Relaxed structures: MgMn2O8

In a sheet of MgMn2O8, one Mn atom in 6 was replaced by W or Re. All runs used one cell of 33 atoms, in which the atoms and the in-plane lattice relaxed.

A sheet of MgMn2O8, relaxed in r2SCAN:
33
Lattice="8.2693 4.7743 0 -8.2693 4.7743 0 0 0 19.5821" pbc="T T F"
O -5.513 3.183 6.506
O 0 3.183 6.506
O 5.513 3.183 6.506
Mn -5.513 3.183 8.065
Mn 0 3.183 8.065
Mn 5.513 3.183 8.065
O 0 1.671 8.596
O -6.822 3.939 8.596
O -4.203 3.939 8.596
O -1.31 3.939 8.596
O 1.31 3.939 8.596
O 4.203 3.939 8.596
O 6.822 3.939 8.596
O -2.756 6.445 8.596
O 2.756 6.445 8.596
Mg 0 0 9.791
Mg -2.756 4.774 9.791
Mg 2.756 4.774 9.791
O -1.447 0.835 10.986
O 1.447 0.835 10.986
O -2.756 3.104 10.986
O 2.756 3.104 10.986
O -4.203 5.61 10.986
O -1.31 5.61 10.986
O 1.31 5.61 10.986
O 4.203 5.61 10.986
O 0 7.878 10.986
Mn -2.756 1.591 11.518
Mn 2.756 1.591 11.518
Mn 0 6.366 11.518
O -2.756 1.591 13.076
O 2.756 1.591 13.076
O 0 6.366 13.076

A sheet of MgMn2O8, relaxed in PBEsol:
33
Lattice="8.2876 4.7849 0 -8.2876 4.7849 0 0 0 19.5821" pbc="T T F"
O -5.525 3.19 6.498
O 0 3.19 6.498
O 5.525 3.19 6.498
Mn -5.525 3.19 8.063
Mn 0 3.19 8.063
Mn 5.525 3.19 8.063
O 0 1.673 8.595
O -6.839 3.948 8.595
O -4.212 3.948 8.595
O -1.314 3.948 8.595
O 1.314 3.948 8.595
O 4.212 3.948 8.595
O 6.839 3.948 8.595
O -2.763 6.458 8.595
O 2.763 6.458 8.595
Mg 0 0 9.791
Mg -2.763 4.785 9.791
Mg 2.763 4.785 9.791
O -1.449 0.837 10.987
O 1.449 0.837 10.987
O -2.763 3.112 10.987
O 2.763 3.112 10.987
O -4.212 5.621 10.987
O -1.314 5.621 10.987
O 1.314 5.621 10.987
O 4.212 5.621 10.987
O 0 7.897 10.987
Mn -2.763 1.595 11.519
Mn 2.763 1.595 11.519
Mn 0 6.38 11.519
O -2.763 1.595 13.084
O 2.763 1.595 13.084
O 0 6.38 13.084

W substituting for Mn in a sheet of MgMn2O8, 1 in 6, spin-polarized, relaxed in r2SCAN:
33
Lattice="8.3467 4.819 0 -8.3467 4.819 0 0 0 19.5821" pbc="T T F"
O 0.129 3.138 6.523
O 5.436 3.138 6.523
O -5.564 3.361 6.523
Mn -0.001 3.213 8.075
Mn 5.566 3.213 8.075
Mn 2.782 8.03 8.075
O -1.351 3.993 8.454
O 6.915 3.993 8.454
O 2.782 6.472 8.454
O -0.044 1.726 8.676
O -4.255 3.918 8.676
O 1.265 3.994 8.676
O 4.299 3.994 8.676
O -2.738 6.545 8.676
O 1.473 8.737 8.676
Mg -2.734 4.791 9.786
Mg 8.298 4.791 9.786
Mg 2.782 4.875 9.786
O -2.57 3.099 10.936
O -1.187 5.495 10.936
O 6.752 5.495 10.936
O 1.399 5.862 10.936
O 4.166 5.862 10.936
O -0.212 7.918 10.936
O 1.324 0.764 11
O 2.782 3.29 11
O -4.106 5.583 11
Mn -2.782 1.606 11.473
Mn 0 6.425 11.473
W 2.782 1.606 11.568
O -2.782 1.606 13.033
O 0 6.425 13.033
O 2.782 1.606 13.34

W substituting for Mn in a sheet of MgMn2O8, 1 in 6, spin-polarized, relaxed in PBEsol:
33
Lattice="8.3718 4.8335 0 -8.3718 4.8335 0 0 0 19.5821" pbc="T T F"
O 0.084 3.174 6.505
O 5.497 3.174 6.505
O -5.581 3.319 6.505
Mn -5.581 3.224 8.069
Mn 0.002 3.221 8.069
Mn 5.58 3.221 8.069
O -1.34 3.996 8.503
O 6.921 3.996 8.503
O 2.791 6.509 8.503
O -0.025 1.719 8.645
O -4.267 3.952 8.645
O 1.289 3.995 8.645
O 4.292 3.995 8.645
O -2.766 6.553 8.645
O 1.476 8.786 8.645
Mg -2.753 4.812 9.789
Mg 8.334 4.812 9.789
Mg 2.791 4.877 9.789
O -2.627 3.115 10.947
O -1.221 5.551 10.947
O 6.802 5.551 10.947
O 1.384 5.834 10.947
O 4.197 5.834 10.947
O -0.164 7.949 10.947
O 1.33 0.768 10.994
O 2.791 3.298 10.994
O -4.121 5.601 10.994
Mn -2.791 1.611 11.485
Mn 0 6.445 11.485
W 2.791 1.611 11.569
O -2.791 1.611 13.051
O 0 6.445 13.051
O 2.791 1.611 13.335

Re substituting for Mn in a sheet of MgMn2O8, 1 in 6, relaxed in r2SCAN:
33
Lattice="8.328 4.8082 0 -8.328 4.8082 0 0 0 19.5821" pbc="T T F"
O 0.117 3.138 6.518
O 5.435 3.138 6.518
O -5.552 3.34 6.518
Mn -5.552 3.21 8.071
Mn 0.004 3.203 8.071
Mn 5.548 3.203 8.071
O -1.341 3.98 8.47
O 6.893 3.98 8.47
O 2.776 6.465 8.47
O -0.034 1.713 8.663
O -4.243 3.922 8.663
O 1.275 3.981 8.663
O 4.277 3.981 8.663
O -2.742 6.521 8.663
O 1.467 8.73 8.663
Mg -2.733 4.784 9.775
Mg 8.285 4.784 9.775
Mg 2.776 4.857 9.775
O -2.618 3.104 10.945
O -1.221 5.524 10.945
O 6.773 5.524 10.945
O 1.379 5.797 10.945
O 4.173 5.797 10.945
O -0.158 7.912 10.945
O 1.356 0.783 11.018
O 2.776 3.242 11.018
O -4.132 5.591 11.018
Mn -2.776 1.603 11.479
Mn 0 6.411 11.479
Re 2.776 1.603 11.587
O -2.776 1.603 13.039
O 0 6.411 13.039
O 2.776 1.603 13.279

Re substituting for Mn in a sheet of MgMn2O8, 1 in 6, relaxed in PBEsol:
33
Lattice="8.344 4.8174 0 -8.344 4.8174 0 0 0 19.5821" pbc="T T F"
O 0.092 3.158 6.501
O 5.47 3.158 6.501
O -5.563 3.318 6.501
Mn -5.563 3.223 8.063
Mn 0.01 3.206 8.063
Mn 5.553 3.206 8.063
O -1.332 3.98 8.498
O 6.894 3.98 8.498
O 2.781 6.491 8.498
O -0.018 1.705 8.64
O -4.249 3.949 8.64
O 1.296 3.981 8.64
O 4.267 3.981 8.64
O -2.763 6.522 8.64
O 1.467 8.767 8.64
Mg -2.742 4.795 9.774
Mg 8.305 4.795 9.774
Mg 2.781 4.863 9.774
O 1.358 0.784 11.022
O -2.658 3.115 10.954
O 2.781 3.249 11.022
O -4.14 5.602 11.022
O -1.246 5.562 10.954
O 6.808 5.562 10.954
O 1.369 5.775 10.954
O 4.194 5.775 10.954
O -0.123 7.933 10.954
Mn -2.781 1.606 11.488
Mn 0 6.423 11.488
Re 2.781 1.606 11.591
O -2.781 1.606 13.054
O 0 6.423 13.054
O 2.781 1.606 13.289
